Relaxed structures: amorphous SiO2/HfO2 with an oxide layer of 75% Y and 25% V

Each slab has the added oxide between SiO2 below and HfO2 above. Learned potentials melted, quenched and relaxed it. DFT then relaxed only its middle, for up to 12 steps.

A slab (Hf24O110Si24V2Y6), relaxed in r2SCAN:
166
Lattice="10.5 0 0 0 10.5 0 0 0 29" pbc="T T F"
O 8.124 0.929 5.048
O 9.106 3.44 5.249
O 7.974 6.078 5.192
O 0.269 1.223 5.32
O 7.489 8.835 5.266
O 5.513 0.102 5.362
Si 9.298 1.867 5.686
Si 7.098 10.354 5.71
O 2.879 0.58 5.861
Si 7.268 7.373 5.946
O 4.642 2.486 5.953
Si 8.251 4.642 5.971
O 5.643 7.14 5.986
O 1.047 9.253 6.125
Si 1.318 0.357 6.241
Si 4.408 0.924 6.245
O 6.774 4.021 6.171
O 4.247 4.987 6.208
O 2.831 7.26 6.304
Si 5.257 3.793 6.64
Si 4.265 6.544 6.628
Si 1.547 7.996 7.031
O 7.22 0.104 7.322
O 9.171 1.807 7.307
O 0.276 7.023 7.314
O 9.016 5.047 7.36
O 8.074 7.434 7.379
O 4.71 0.629 7.835
O 1.049 0.831 7.778
Si 9.333 6.546 7.934
O 5.75 8.758 8.139
O 4.401 6.579 8.25
O 5.366 3.629 8.252
O 2.059 8.61 8.439
Si 6.03 10.327 8.376
Si 10.263 1.562 8.459
O 2.837 3.448 8.812
O 0.242 3.051 8.936
Si 5.065 7.672 9.211
Si 4.374 3.489 9.501
O 9.421 6.866 9.512
O 9.678 0.789 9.73
Si 1.493 3.69 9.731
O 6.15 10.484 9.945
Si 2.324 8.889 9.975
O 6.082 6.879 10.184
O 3.78 8.109 10.217
O 1.418 5.182 10.277
O 5.132 2.335 10.42
O 4.382 4.824 10.466
O 1.097 7.994 10.717
O 2.321 10.26 10.738
Si 9.94 7.747 10.755
O 9.127 9.155 10.946
Si 6.066 1.155 11.063
O 1.636 2.726 11.088
Si 9.088 0.309 11.16
Si 5.656 5.646 11.202
O 7.694 1.188 11.405
O 6.83 4.652 11.567
Y 2.619 6.291 11.754
O 9.783 6.837 12.08
O 5.329 0.743 12.419
O 4.798 6.278 12.432
O 10.012 0.579 12.467
V 1.192 3.308 12.674
Y 1.664 10.19 12.809
O 9.987 3.41 13.014
O 2.043 4.669 13.094
O 7.385 7.19 13.151
O 2.217 8.039 13.275
Y 7.844 4.246 13.381
Si 8.944 7.115 13.451
O 5.188 8.877 13.623
O 1.492 2.005 13.705
Si 4.89 10.428 13.753
O 3.333 0.178 14.09
O 9.592 8.451 14.1
Hf 5.672 7.07 14.256
Hf 9.956 1.699 14.406
O 9.083 5.811 14.409
O 8.02 2.329 14.467
O 6.271 5.032 14.735
O 3.841 6.54 15.045
V 2.401 7.458 14.973
O 0.676 10.384 14.974
O 5.633 0.539 15.058
O 1.076 6.511 15.216
O 8.816 0.11 15.351
Si 9.913 9.406 15.37
Hf 7.167 1.186 15.983
O 10.358 2.692 16.092
O 6.33 7.595 16.149
O 2.391 8.627 16.199
Y 2.767 0.34 16.32
O 2.43 2.466 16.531
Y 9.796 6.161 16.471
Hf 6.16 4.677 16.671
O 9.95 8.481 16.679
O 6.601 2.817 16.837
Si 1.112 3.194 17.026
O 0.931 4.84 17.203
O 7.879 5.226 17.5
O 4.53 4.435 17.733
O 4.524 10.126 17.654
O 7.333 10.448 17.673
Hf 6.187 8.597 17.848
O 1.19 0.174 18.106
O 4.767 7.397 18.644
O 0.948 3.019 18.681
O 9.938 6.567 18.697
Y 0.493 8.618 18.662
O 7.453 7.582 18.963
O 1.898 6.967 19.118
O 9.185 1.843 19.247
Hf 0.889 5.137 19.271
Hf 4.523 3.52 19.414
Hf 8.028 5.784 19.45
Hf 4.338 0.306 19.493
Hf 7.595 0.785 19.518
O 5.875 1.848 19.483
O 3.22 1.917 19.5
Hf 0.52 1.238 19.583
O 6.236 4.633 20.021
Hf 3.584 7.213 20.033
O 6.12 9.77 20.024
O 9.805 9.914 20.015
O 9.636 4.567 20.109
O 2.873 4.733 20.055
O 2.939 9.292 20.065
O 0.938 0.591 21.668
O 4.437 0.598 21.664
O 7.938 0.598 21.666
O 0.941 5.841 21.671
O 4.438 5.849 21.669
O 7.937 5.85 21.672
O 0.94 3.315 21.862
O 4.439 3.323 21.865
O 7.942 3.324 21.859
O 0.938 8.565 21.853
O 4.439 8.572 21.866
O 7.937 8.572 21.865
Hf 6.19 4.441 22.15
Hf 2.687 9.685 22.146
Hf 9.689 9.687 22.147
Hf 2.688 4.436 22.154
Hf 9.692 4.439 22.153
Hf 6.188 9.688 22.152
Hf 4.437 1.85 23.25
Hf 7.939 1.854 23.249
Hf 0.938 1.847 23.253
Hf 0.938 7.102 23.251
Hf 4.438 7.1 23.255
Hf 7.938 7.104 23.256
O 2.687 0.555 23.618
O 6.185 0.56 23.621
O 9.687 0.557 23.619
O 2.691 5.808 23.625
O 6.186 5.809 23.624
O 9.689 5.81 23.624
O 2.686 2.997 23.682
O 6.191 3.001 23.674
O 9.689 2.999 23.679
O 2.683 8.25 23.677
O 6.189 8.252 23.683
O 9.692 8.252 23.675

A slab (Hf24O110Si24V2Y6), relaxed in r2SCAN:
166
Lattice="10.5 0 0 0 10.5 0 0 0 29" pbc="T T F"
O 7.371 4.934 5.037
O 4.651 5.591 5.009
O 2.756 3.813 5.245
O 6.246 7.569 5.223
O 1.428 1.684 5.284
O 9.384 2.866 5.279
O 9.777 0.232 5.548
Si 6.162 5.963 5.526
O 4.251 1.66 5.711
Si 3.29 5.213 5.827
O 2.093 6.323 5.84
O 6.211 10.37 5.85
Si 10.389 1.69 5.852
Si 2.782 2.344 5.933
O 6.855 2.518 5.888
Si 8.045 3.649 5.865
O 8.3 8.687 5.997
O 0.492 8.458 6.187
Si 6.706 8.83 6.169
Si 5.757 1.38 6.324
Si 9.676 9.382 6.432
Si 1.117 7.121 6.878
O 6.214 5.723 7.131
O 8.59 4.231 7.305
O 3.717 4.89 7.358
O 10.267 6.33 7.364
O 10.495 1.789 7.484
O 2.528 2.356 7.552
O 6.161 8.542 7.666
O 5.701 1.542 7.937
O 9.468 9.701 8.003
Si 9.78 4.975 8.13
O 2.06 7.514 8.149
O 0.676 4.146 8.169
Si 5.046 5.304 8.163
Si 1.121 2.605 8.326
O 5.542 3.974 8.918
Si 6.19 7.954 9.144
O 5.265 6.579 9.193
Si 5.559 2.404 9.344
Si 9.146 9.032 9.442
O 7.809 8.05 9.526
O 9.409 5.281 9.674
Si 1.516 7.628 9.697
O 1.207 1.975 9.762
O 0.04 8.272 9.823
O 5.326 8.906 10.134
O 6.898 1.98 10.176
O 4.354 2.249 10.428
O 1.269 6.249 10.545
O 8.999 10.203 10.52
O 2.615 8.444 10.573
Si 10.419 5.333 10.958
Si 4.15 8.54 11.176
Si 1.077 2.41 11.299
O 0.562 3.931 11.363
Si 7.207 2.284 11.741
O 4.085 4.504 11.687
O 7.956 3.672 11.886
O 4.489 7.152 11.903
Si 9.388 0.29 11.973
O 10.466 1.481 11.961
O 2.47 2.209 12.03
Si 4.036 2.868 12.004
O 4.114 9.811 12.213
O 9.775 6.053 12.25
O 8.013 1.031 12.479
O 5.734 2.353 12.556
Si 4.088 5.763 12.732
O 10.076 9.621 12.874
Y 1.005 7.415 13.01
Y 7.742 5.25 13.315
O 2.662 6.082 13.415
O 3.818 3.015 13.724
O 5.382 5.571 13.75
V 3.869 9.679 13.95
O 2.38 8.969 14.098
O 5.26 8.794 14.492
O 10.274 7.855 14.635
Hf 5.634 2.711 14.705
O 7.438 3.541 14.681
V 10.259 9.764 14.815
O 4.016 0.638 14.869
O 0.56 0.802 14.899
O 7.649 6.51 15.043
O 8.698 10.187 15.131
Y 2.29 2.363 15.261
O 6.617 1.246 15.659
Y 8.889 1.998 15.706
O 0.344 3.428 15.712
Y 5.651 6.839 15.671
O 4.399 3.454 16.122
Hf 5.779 10.01 16.296
Y 8.926 7.528 16.411
O 0.14 9.236 16.534
O 4.08 8.979 16.748
O 6.858 8.47 16.8
O 8.691 3.41 17.392
O 2.242 2.963 17.491
Hf 0.475 4.228 17.523
O 4.856 6.01 17.582
O 9.98 5.967 17.642
O 9.38 0.896 17.868
Hf 3.911 4.207 17.897
O 5.248 0.405 18.048
O 2.174 5.426 18.031
O 7.422 5.752 17.979
O 1.957 0.457 18.081
O 6.045 3.414 18.348
Si 7.529 4.157 18.279
Hf 0.112 9.841 18.388
Hf 3.493 9.649 18.478
O 9.243 8.359 18.788
O 1.714 8.516 18.899
O 0.382 3.129 19.267
Hf 5.554 6.664 19.385
Hf 2.048 1.928 19.459
O 3.821 2.959 19.509
Hf 9.132 6.549 19.471
O 4.207 8.099 19.515
Hf 5.516 1.706 19.573
Hf 9.124 1.993 19.584
Hf 2.257 6.754 19.581
O 8.158 3.805 19.738
O 7.363 0.984 20.018
O 3.991 5.596 20.043
O 3.802 0.527 20.099
O 0.309 0.641 20.095
O 0.463 5.979 20.128
O 7.318 6.304 20.268
O 2.145 1.826 21.747
O 5.639 1.824 21.741
O 9.148 1.827 21.739
O 2.145 7.074 21.744
O 5.642 7.075 21.744
O 9.146 7.078 21.741
O 2.143 4.552 21.937
O 5.64 4.554 21.933
O 9.142 4.556 21.934
O 2.145 9.801 21.935
O 5.641 9.803 21.939
O 9.145 9.807 21.935
Hf 0.396 0.423 22.228
Hf 3.893 0.422 22.233
Hf 7.393 0.421 22.226
Hf 0.392 5.672 22.227
Hf 3.892 5.673 22.229
Hf 7.392 5.672 22.227
Hf 2.142 3.088 23.329
Hf 5.641 3.087 23.322
Hf 9.142 3.086 23.322
Hf 2.143 8.337 23.327
Hf 5.643 8.336 23.328
Hf 9.144 8.339 23.323
O 0.393 1.798 23.699
O 3.894 1.799 23.701
O 7.394 1.797 23.692
O 7.39 4.237 23.748
O 0.393 7.049 23.695
O 3.892 7.048 23.699
O 7.394 7.048 23.695
O 0.39 4.239 23.753
O 3.893 4.24 23.755
O 0.393 9.491 23.753
O 3.891 9.489 23.759
O 7.393 9.489 23.752

A slab (Hf24O110Si24V2Y6), relaxed in r2SCAN:
166
Lattice="10.5 0 0 0 10.5 0 0 0 30" pbc="T T F"
O 0.847 8.879 5.354
O 0.932 1.259 5.57
O 0.265 6.257 5.681
O 2.784 7.264 5.696
Si 1.23 7.497 6.124
Si 0.783 10.255 6.205
O 1.045 3.868 6.275
O 8.918 4.305 6.343
O 5.348 8.243 6.306
O 4.71 5.647 6.434
Si 10.377 4.962 6.588
Si 4.135 7.156 6.553
Si 1.398 2.364 6.699
O 9.794 10.191 6.801
O 8.168 1.87 6.925
O 2.973 2.084 7
O 4.761 0.127 7.091
O 6.418 3.913 7.121
O 2.071 10.156 7.223
Si 7.937 3.423 7.298
O 7.31 9.97 7.306
Si 5.804 9.42 7.375
Si 8.584 0.428 7.548
Si 3.33 0.616 7.63
Si 5.347 4.935 7.75
O 1.03 7.616 7.754
O 0.608 2.029 8.08
O 3.703 7.353 8.112
O 10.328 5.417 8.15
O 4.253 4.157 8.659
O 5.888 6.121 8.772
O 8.192 3.64 8.871
Si 0.256 6.779 8.919
O 5.713 8.797 8.878
O 9.165 0.664 9.07
O 3.46 0.611 9.237
Si 4.938 7.411 9.169
Si 10.493 1.522 9.475
O 9.376 7.393 9.589
O 1.313 6.915 10.134
Si 4.02 3.654 10.162
O 2.588 2.874 10.256
O 1.089 0.709 10.36
Si 2.608 1.255 10.43
O 10.048 2.752 10.409
Si 8.456 3.076 10.386
O 5.152 2.528 10.473
O 4.356 7.327 10.663
O 7.745 1.678 10.828
O 8.232 9.299 11.034
Si 8.957 7.837 11.113
O 4.074 4.806 11.271
O 5.97 0.101 11.514
O 8.14 4.198 11.468
Si 7.602 0.216 11.575
Si 1.387 7.637 11.625
Si 5.121 1.477 11.713
O 3.501 0.962 11.781
Si 3.859 6.304 11.834
O 8.02 6.741 11.883
O 10.308 7.841 12.032
O 2.059 9.031 12.026
O 2.328 6.498 12.332
Si 8.103 5.294 12.643
O 8.218 0.425 13.049
O 5.45 2.186 13.068
O 4.777 6.62 13.104
O 6.779 4.993 13.535
O 9.36 5.107 13.653
Y 2.796 10.198 13.679
Si 5.739 6.032 14.242
O 1.123 0.999 14.453
Y 9.577 0.336 14.581
O 6.755 7.286 14.627
O 5.839 9.947 14.655
Y 6.032 1.712 15.013
O 0.831 3.929 14.991
Si 10.175 5.042 15.068
O 3.786 1.677 15.358
O 3.08 9.207 15.436
O 4.939 5.454 15.483
V 6.764 8.802 15.467
O 8.409 1.892 15.57
O 10.446 6.517 15.634
O 8.505 9.183 15.693
Hf 2.011 2.443 15.751
O 9.186 4.436 16.343
O 6.538 3.552 16.387
V 8.124 3.129 16.727
O 6.079 8.379 16.926
Y 3.894 10.297 16.941
O 6.02 0.766 16.995
Y 9.442 7.633 17.125
O 1.792 1.076 17.162
O 2.502 3.842 17.291
Y 4.684 4.595 17.391
O 8.16 2.456 18.3
O 8.037 6.74 18.42
O 5.199 2.66 18.712
O 0.075 6.316 18.713
O 10.443 9.413 18.693
O 2.581 6.297 18.838
O 5.257 6.267 18.756
O 2.518 9.526 18.787
O 7.712 9.666 18.784
Hf 6.512 0.918 18.917
O 0.336 2.681 18.902
Hf 1.344 4.556 18.887
O 5.148 9.727 18.897
Hf 1.197 0.734 19.036
Hf 6.512 7.95 19.069
Hf 1.428 7.887 19.39
O 2.832 1.125 20.138
O 2.851 4.212 20.11
O 8.157 4.427 20.245
Hf 9.241 2.789 20.29
Hf 9.089 6.164 20.274
Hf 9.058 9.684 20.346
O 8.073 1.076 20.398
Hf 4.21 2.745 20.408
Hf 4.043 6.154 20.362
Hf 3.891 9.729 20.417
O 7.967 7.911 20.629
O 0.155 4.555 20.728
O 0.066 0.773 20.758
O 5.331 0.929 20.799
O 0.036 7.941 20.844
O 5.292 7.939 20.78
O 2.805 7.951 20.796
O 5.213 4.492 20.901
O 4.158 2.706 22.473
O 9.405 2.704 22.469
O 4.153 6.198 22.475
O 9.402 6.198 22.477
O 4.156 9.697 22.476
O 9.404 9.695 22.475
O 1.43 2.7 22.67
O 6.681 2.699 22.665
O 1.428 6.199 22.678
O 6.679 6.198 22.672
O 1.43 9.697 22.673
O 6.68 9.698 22.67
Hf 0.318 0.949 22.956
Hf 5.568 0.949 22.959
Hf 0.315 4.449 22.962
Hf 5.564 4.448 22.958
Hf 0.315 7.948 22.965
Hf 5.565 7.946 22.959
Hf 2.902 2.699 24.057
Hf 8.152 2.699 24.053
Hf 2.901 6.197 24.062
Hf 8.15 6.197 24.06
Hf 2.901 9.697 24.06
Hf 8.15 9.697 24.058
O 4.196 0.951 24.428
O 9.444 0.951 24.424
O 4.193 4.448 24.431
O 9.444 4.447 24.433
O 4.192 7.948 24.43
O 9.442 7.948 24.435
O 1.755 0.95 24.483
O 7.005 0.95 24.483
O 1.753 4.447 24.489
O 7.003 4.447 24.483
O 7.002 7.949 24.485
O 1.752 7.95 24.493
